Relaxed surfaces of Re2OsC (P-6m2)

Miller indices refer to the conventional cell with roughly a = 2.8 Å, c = 7.1 Å. A slab's termination, or an adsorbate's site, needn't be the most stable one. Unless it was free, the lattice is the bulk crystal's, which may come from another functional.

A (0001) slab (2 C, 2 Os and 4 Re atoms), relaxed in r2SCAN with the first 3 atoms held:
8
Lattice="2.8244 0 0 -1.4122 2.446 0 0 0 26.4716" pbc="T T F"
Os 1.412 0.815 12.168
Re 0 1.631 14.303
C 1.412 0.815 15.69
Re 0 1.631 7.3
C 1.412 0.815 8.616
Re 0 1.631 10.041
Re 0 1.631 17.084
Os 1.412 0.815 19.108

A (10-10) slab (6 C, 6 Os and 12 Re atoms), relaxed in r2SCAN with the first 8 atoms held:
24
Lattice="2.8244 0 0 0 7.0432 0 0 0 27.5654" pbc="T T F"
Re 1.412 1.387 12.152
Re 1.412 5.657 12.152
C 0 0 12.967
Os 0 3.522 12.967
Re 0 1.387 14.598
Re 0 5.657 14.598
C 1.412 0 15.413
Os 1.412 3.522 15.413
Re 1.412 1.432 7.358
Re 1.412 5.611 7.358
C 0 0 7.943
Os 0 3.522 8.108
Re 0 1.372 9.68
Re 0 5.671 9.68
C 1.412 0 10.518
Os 1.412 3.522 10.511
Re 1.412 1.384 17.054
Re 1.412 5.66 17.054
C 0 0 17.848
Os 0 3.522 17.866
Re 0 1.356 19.521
Re 0 5.687 19.521
Os 1.412 3.522 20.1
C 1.412 0 20.172

A (10-11) slab (7 C, 7 Os and 14 Re atoms), relaxed in r2SCAN with the first 12 atoms held:
28
Lattice="2.8244 0 0 1.4122 7.4559 0 0 0 29.609" pbc="T T F"
Re 1.412 3.471 11.881
Os 2.824 1.187 11.951
Re 1.412 6.091 12.791
C 2.824 4.514 13.106
Re 2.824 2.669 14.192
Os 1.412 0.384 14.262
Re 2.824 5.289 15.102
C 1.412 3.711 15.417
Re 1.412 1.866 16.503
Os 1.412 7.038 16.572
Re 1.412 4.486 17.412
C 2.824 2.909 17.728
Re 1.412 4.973 7.333
Os 2.824 2.77 7.508
Re 2.824 0.235 8.177
C 2.824 6.168 8.298
Re 2.824 4.269 9.539
Os 1.412 1.988 9.681
Re 2.824 6.881 10.429
C 1.412 5.329 10.778
Re 2.825 1.068 18.846
Os 2.824 6.246 18.887
Re 2.825 3.705 19.706
C 1.413 2.154 20.044
Os 1.413 5.457 21.076
Re 1.413 0.248 21.165
Re 1.413 2.832 21.968
C 2.825 1.419 22.236

A (10-12) slab (7 C, 7 Os and 14 Re atoms), relaxed in r2SCAN with the first 12 atoms held:
28
Lattice="2.8244 0 0 0 8.5755 0 0 0 27.122" pbc="T T F"
C 1.412 3.459 11.278
Os 0 7.747 11.278
Re 0 5.063 11.399
Re 1.412 1.39 11.826
C 0 2.064 13.287
Os 1.412 6.352 13.287
Re 1.412 3.668 13.408
Re 0 8.57 13.835
C 1.412 0.668 15.296
Os 0 4.956 15.296
Re 0 2.272 15.417
Re 1.412 7.175 15.844
C 1.412 6.292 7.288
Os 0 1.975 7.424
Re 0 7.784 7.42
Re 1.412 4.191 7.796
C 0 4.858 9.236
Os 1.412 0.555 9.29
Re 1.412 6.471 9.374
Re 0 2.791 9.8
Os 1.412 3.569 17.322
C 0 7.855 17.345
Re 1.412 0.876 17.43
Re 0 5.775 17.856
Os 0 2.232 19.215
C 1.412 6.424 19.405
Re 0 8.023 19.377
Re 1.412 4.397 19.755

A (20-21) slab (9 C, 9 Os and 18 Re atoms), relaxed in r2SCAN with the first 14 atoms held:
36
Lattice="2.8244 0 0 1.4122 14.2973 0 0 0 25.2004" pbc="T T F"
C 1.412 6.242 10.711
Re 2.824 11.955 10.875
Re 1.412 0.39 11.349
Os 1.412 9.712 11.313
C 1.412 13.181 11.915
Re 1.412 4.597 12.08
Os 2.824 2.354 12.518
Re 1.412 7.329 12.554
C 2.824 5.823 13.12
Re 1.412 11.536 13.285
Os 2.824 9.293 13.723
Re 1.412 14.269 13.759
C 2.824 12.763 14.325
Re 2.824 4.178 14.49
Re 1.412 5.328 7.358
Os 2.823 3.185 7.876
Re 1.412 8.184 7.86
C 2.824 6.681 8.085
Re 1.412 12.334 8.572
Re 2.825 0.805 8.969
Os 2.825 10.127 8.954
C 2.825 13.611 9.408
Re 2.824 4.998 9.643
Os 1.412 2.768 10.145
Re 2.824 7.711 10.113
Os 1.412 1.932 14.932
Re 2.824 6.918 14.938
C 1.412 5.434 15.51
Re 2.824 11.123 15.726
Os 1.412 8.849 16.012
Re 2.825 13.795 16.191
C 1.412 12.351 16.611
Re 1.412 3.76 16.932
Os 2.823 1.576 17.127
Re 1.412 6.44 17.303
C 2.824 5.096 17.791

A (20-23) slab (10 C, 10 Os and 20 Re atoms), relaxed in r2SCAN with the first 16 atoms held:
40
Lattice="2.8244 0 0 1.4122 15.8832 0 0 0 24.8243" pbc="T T F"
Os 2.824 8.616 10.514
Re 1.412 10.886 10.777
Re 2.824 5.97 10.974
C 1.412 4.363 11.056
Os 2.824 0.11 11.599
Re 1.412 2.38 11.862
C 2.824 11.74 12.141
Re 1.412 13.346 12.059
Os 1.412 7.486 12.683
Re 2.824 9.756 12.947
Re 1.412 4.84 13.143
C 2.824 3.233 13.226
Os 2.824 14.863 13.768
Re 2.824 1.25 14.031
Re 2.824 12.216 14.228
C 1.412 10.61 14.31
Os 2.824 2.328 7.427
Re 1.412 4.514 7.609
C 2.824 14.017 7.824
Re 1.412 15.517 7.781
Os 1.412 9.764 8.52
Re 2.824 12.027 8.596
C 2.824 5.588 8.725
Re 1.412 7.107 8.812
Os 1.412 1.223 9.462
Re 2.824 3.51 9.672
C 1.412 12.856 9.946
Re 2.824 14.478 9.876
Os 2.824 6.378 14.858
Re 1.412 8.633 15.122
Re 2.824 3.735 15.287
C 1.412 2.145 15.389
Os 1.412 13.754 15.829
Re 1.412 0.095 16.226
Re 1.412 11.046 16.331
C 2.824 9.47 16.572
Os 1.412 5.305 16.887
Re 2.824 7.51 17.179
C 2.824 1.106 17.449
Re 1.412 2.544 17.389
